Relaxed structures: P-6m2 ZrTe(10-10) on Fm-3m Mg2Sn(110)

9 cells of ZrTe(10-10) on 4 of Mg2Sn(110), with [1-211] along [1-1-1]; the film is strained by +0.4% and −3.1% in the plane and +1.1% along its normal. The learned potential PET-MAD placed the film on the substrate, for up to three pairs of terminations. DFT then relaxed up to 6 Å on each side of the interface, with the rest of the substrate held and the rest of the film rigid, and the same atoms of each slab alone.

The interface (80 Mg, 40 Sn, 36 Te and 36 Zr atoms), relaxed in r2SCAN+rVV10:
192
Lattice="9.5282 6.7374 0 -9.5282 6.7374 0 0 0 50.4" pbc="T T F"
Sn -2.38 3.37 7.513
Sn 2.385 3.37 7.513
Sn -2.38 10.107 7.513
Sn 2.385 10.107 7.513
Mg 0.003 1.825 7.798
Mg -4.761 4.908 7.799
Mg 0.003 4.908 7.799
Mg 4.767 4.908 7.799
Mg -4.761 8.563 7.798
Mg 0.003 8.563 7.798
Mg 4.767 8.563 7.798
Mg 0.003 11.646 7.799
Sn -0.001 0 10.008
Mg -2.381 1.732 9.982
Mg 2.383 1.732 9.982
Mg -2.379 5.004 9.979
Mg 2.385 5.004 9.979
Sn -4.766 6.738 10.008
Sn -0.001 6.738 10.008
Sn 4.763 6.738 10.008
Mg -2.381 8.47 9.982
Mg 2.383 8.47 9.982
Mg -2.379 11.741 9.979
Mg 2.385 11.741 9.979
Mg 0 1.684 12.405
Sn -2.382 3.369 12.405
Sn 2.382 3.369 12.405
Mg -4.764 5.053 12.405
Mg 0 5.053 12.405
Mg 4.764 5.053 12.405
Mg -4.764 8.422 12.405
Mg 0 8.422 12.405
Mg 4.764 8.422 12.405
Sn -2.382 10.106 12.405
Sn 2.382 10.106 12.405
Mg 0 11.79 12.405
Sn 0 0 14.787
Mg -2.382 1.684 14.787
Mg 2.382 1.684 14.787
Mg -7.146 5.053 14.787
Mg -2.382 5.053 14.787
Mg 2.382 5.053 14.787
Mg 7.146 5.053 14.787
Sn -4.764 6.737 14.787
Sn 0 6.737 14.787
Sn 4.764 6.737 14.787
Mg -2.382 8.422 14.787
Mg 2.382 8.422 14.787
Mg 0 1.684 17.169
Sn -2.382 3.369 17.169
Sn 2.382 3.369 17.169
Mg -4.764 5.053 17.169
Mg 0 5.053 17.169
Mg 4.764 5.053 17.169
Mg -4.764 8.422 17.169
Mg 0 8.422 17.169
Mg 4.764 8.422 17.169
Sn -2.382 10.106 17.169
Sn 2.382 10.106 17.169
Mg 0 11.79 17.169
Sn 0 0 19.551
Mg -2.382 1.684 19.551
Mg 2.382 1.684 19.551
Mg -7.146 5.053 19.551
Mg -2.382 5.053 19.551
Mg 2.382 5.053 19.551
Mg 7.146 5.053 19.551
Sn -4.764 6.737 19.551
Sn 0 6.737 19.551
Sn 4.764 6.737 19.551
Mg -2.382 8.422 19.551
Mg 2.382 8.422 19.551
Mg 0 1.684 21.933
Sn -2.382 3.369 21.933
Sn 2.382 3.369 21.933
Mg -4.764 5.053 21.933
Mg 0 5.053 21.933
Mg 4.764 5.053 21.933
Mg -4.764 8.422 21.933
Mg 0 8.422 21.933
Mg 4.764 8.422 21.933
Sn -2.382 10.106 21.933
Sn 2.382 10.106 21.933
Mg 0 11.79 21.933
Sn 0 0 24.315
Mg -2.382 1.684 24.315
Mg 2.382 1.684 24.315
Mg -7.146 5.053 24.315
Mg -2.382 5.053 24.315
Mg 2.382 5.053 24.315
Mg 7.146 5.053 24.315
Sn -4.764 6.737 24.315
Sn 0 6.737 24.315
Sn 4.764 6.737 24.315
Mg -2.382 8.422 24.315
Mg 2.382 8.422 24.315
Mg 0.03 1.707 26.65
Sn -2.357 3.391 26.726
Mg -4.774 5.023 26.672
Mg 0.023 5.043 26.679
Mg 4.77 5.05 26.667
Mg -4.774 8.419 26.676
Mg -0.005 8.438 26.679
Mg 4.793 8.454 26.663
Sn 2.374 10.093 26.716
Mg -0.03 11.763 26.651
Sn 2.404 3.381 26.786
Sn -2.403 10.081 26.769
Sn -0.004 13.469 28.911
Sn -4.802 6.68 29.003
Sn 0.024 6.748 29.019
Sn 4.817 6.79 28.969
Mg 7.198 8.377 29.042
Mg 2.334 11.819 29.044
Mg -2.35 5.107 29.078
Mg 2.472 5.164 29.111
Mg 7.184 5.156 29.063
Mg -7.192 8.307 29.098
Mg -2.439 8.316 29.101
Mg 2.404 8.383 29.069
Te 2.285 9.831 31.838
Te -1.991 3.849 31.869
Te 1.271 1.611 32.008
Te 3.282 4.588 31.974
Te -2.98 9.065 31.96
Te -0.952 12.05 32.029
Te -5.136 6.09 32.114
Te 0.156 6.832 32.13
Te 5.46 7.581 32.089
Zr -1.425 1.219 33.265
Zr -4.615 3.459 33.287
Zr 0.659 4.199 33.305
Zr 5.961 4.951 33.295
Zr -7.797 5.71 33.276
Zr -2.493 6.454 33.331
Zr 2.806 7.211 33.312
Zr -5.647 8.718 33.31
Zr -0.353 9.468 33.301
Te -3.009 2.343 35.424
Te 2.274 3.095 35.44
Te -6.205 4.589 35.425
Te 4.391 6.083 35.442
Te -9.373 6.837 35.423
Te 1.222 8.338 35.441
Te -1.964 10.577 35.437
Te -0.903 5.331 35.45
Te -4.076 7.588 35.452
Zr 0.685 10.955 36.55
Zr -0.371 2.716 36.553
Zr -3.551 4.96 36.553
Zr 1.747 5.717 36.559
Zr 7.04 6.462 36.555
Zr -6.728 7.207 36.555
Zr -1.43 7.957 36.558
Zr 3.868 8.71 36.55
Zr -4.608 10.204 36.557
Te 1.216 1.596 38.745
Te -1.96 3.842 38.745
Te 3.334 4.59 38.745
Te -5.136 6.088 38.745
Te 0.158 6.836 38.745
Te 5.451 7.585 38.745
Te -3.019 9.082 38.745
Te 2.275 9.831 38.745
Te -0.901 12.076 38.745
Zr -1.43 1.222 39.892
Zr -4.606 3.467 39.892
Zr 0.687 4.216 39.892
Zr 5.98 4.965 39.892
Zr -7.782 5.713 39.892
Zr -2.489 6.462 39.892
Zr 2.804 7.21 39.892
Zr -5.665 8.707 39.892
Zr -0.372 9.456 39.892
Te -3.012 2.357 42.092
Te 2.282 3.105 42.092
Te -6.188 4.603 42.092
Te -0.894 5.351 42.092
Te 4.399 6.1 42.092
Te -9.364 6.848 42.092
Te -4.071 7.597 42.092
Te 1.223 8.345 42.092
Te -1.953 10.591 42.092
Zr -0.366 2.731 42.965
Zr -3.542 4.976 42.965
Zr 1.752 5.725 42.965
Zr 7.045 6.474 42.965
Zr -6.718 7.222 42.965
Zr -1.424 7.971 42.965
Zr 3.869 8.719 42.965
Zr -4.601 10.217 42.965
Zr 0.693 10.965 42.965

The strained slab of P-6m2 ZrTe(10-10) alone (36 Te and 36 Zr atoms), relaxed in r2SCAN+rVV10:
72
Lattice="9.5282 6.7374 0 -9.5282 6.7374 0 0 0 24" pbc="T T F"
Te 1.218 1.593 6.544
Te -1.958 3.839 6.544
Te 3.336 4.587 6.544
Te -5.134 6.085 6.544
Te 0.159 6.833 6.544
Te 5.453 7.582 6.544
Te -3.017 9.079 6.544
Te 2.277 9.828 6.544
Te -0.899 12.073 6.544
Zr -1.429 1.218 7.823
Zr -4.604 3.465 7.823
Zr 0.689 4.214 7.823
Zr 5.983 4.962 7.823
Zr -7.78 5.711 7.823
Zr -2.487 6.459 7.823
Zr 2.806 7.207 7.823
Zr -5.664 8.704 7.823
Zr -0.37 9.453 7.823
Te -3.015 2.344 9.968
Te 2.279 3.093 9.968
Te -6.191 4.59 9.968
Te -0.897 5.339 9.968
Te 4.396 6.087 9.968
Te -9.367 6.836 9.968
Te -4.073 7.585 9.968
Te 1.22 8.333 9.968
Te -1.956 10.579 9.968
Zr -0.367 2.719 11.086
Zr -3.544 4.965 11.086
Zr 1.75 5.713 11.086
Zr 7.043 6.462 11.086
Zr -6.72 7.21 11.086
Zr -1.426 7.959 11.086
Zr 3.867 8.708 11.086
Zr -4.602 10.205 11.086
Zr 0.691 10.954 11.086
Te 1.222 1.599 13.279
Te -1.954 3.844 13.279
Te 3.339 4.593 13.279
Te -5.13 6.09 13.279
Te 0.163 6.839 13.279
Te 5.457 7.587 13.279
Te -3.013 9.085 13.279
Te 2.281 9.833 13.279
Te -0.895 12.079 13.279
Zr -1.425 1.224 14.426
Zr -4.601 3.47 14.426
Zr 0.693 4.218 14.426
Zr 5.986 4.967 14.426
Zr -7.777 5.716 14.426
Zr -2.483 6.464 14.426
Zr 2.81 7.213 14.426
Zr -5.66 8.71 14.426
Zr -0.366 9.459 14.426
Te -3.006 2.359 16.625
Te 2.287 3.108 16.625
Te -6.182 4.605 16.625
Te -0.889 5.354 16.625
Te 4.405 6.102 16.625
Te -9.358 6.851 16.625
Te -4.065 7.599 16.625
Te 1.229 8.348 16.625
Te -1.947 10.594 16.625
Zr -0.36 2.733 17.498
Zr -3.536 4.979 17.498
Zr 1.757 5.728 17.498
Zr 7.051 6.476 17.498
Zr -6.712 7.225 17.498
Zr -1.419 7.973 17.498
Zr 3.875 8.722 17.498
Zr -4.595 10.219 17.498
Zr 0.699 10.968 17.498
